Relaxed crystal structures

Co7InN2 (Fm-3m), relaxed in r2SCAN:
{"group": "Fm-3m", "cell": {"a": 7.532}, "sites": [["Co", "4a", 0, 0, 0], ["Co", "24d", 0, 0.25, 0.25], ["In", "4b", 0.5, 0.5, 0.5], ["N", "8c", 0.25, 0.25, 0.25]]}

Eu3InN (Pm-3m), relaxed in r2SCAN:
{"group": "Pm-3m", "cell": {"a": 5.061}, "sites": [["Eu", "3c", 0, 0.5, 0.5], ["In", "1a", 0, 0, 0], ["N", "1b", 0.5, 0.5, 0.5]]}

Eu4In2N (I41/amd), relaxed in r2SCAN:
{"group": "I4_1/amd", "origin": 2, "cell": {"a": 5.078, "c": 29.061}, "sites": [["Eu", "8e", 0, 0.25, 0.126], ["Eu", "8e", 0, 0.25, 0.7914], ["In", "8e", 0, 0.25, 0.2871], ["N", "4a", 0, 0.75, 0.125]]}
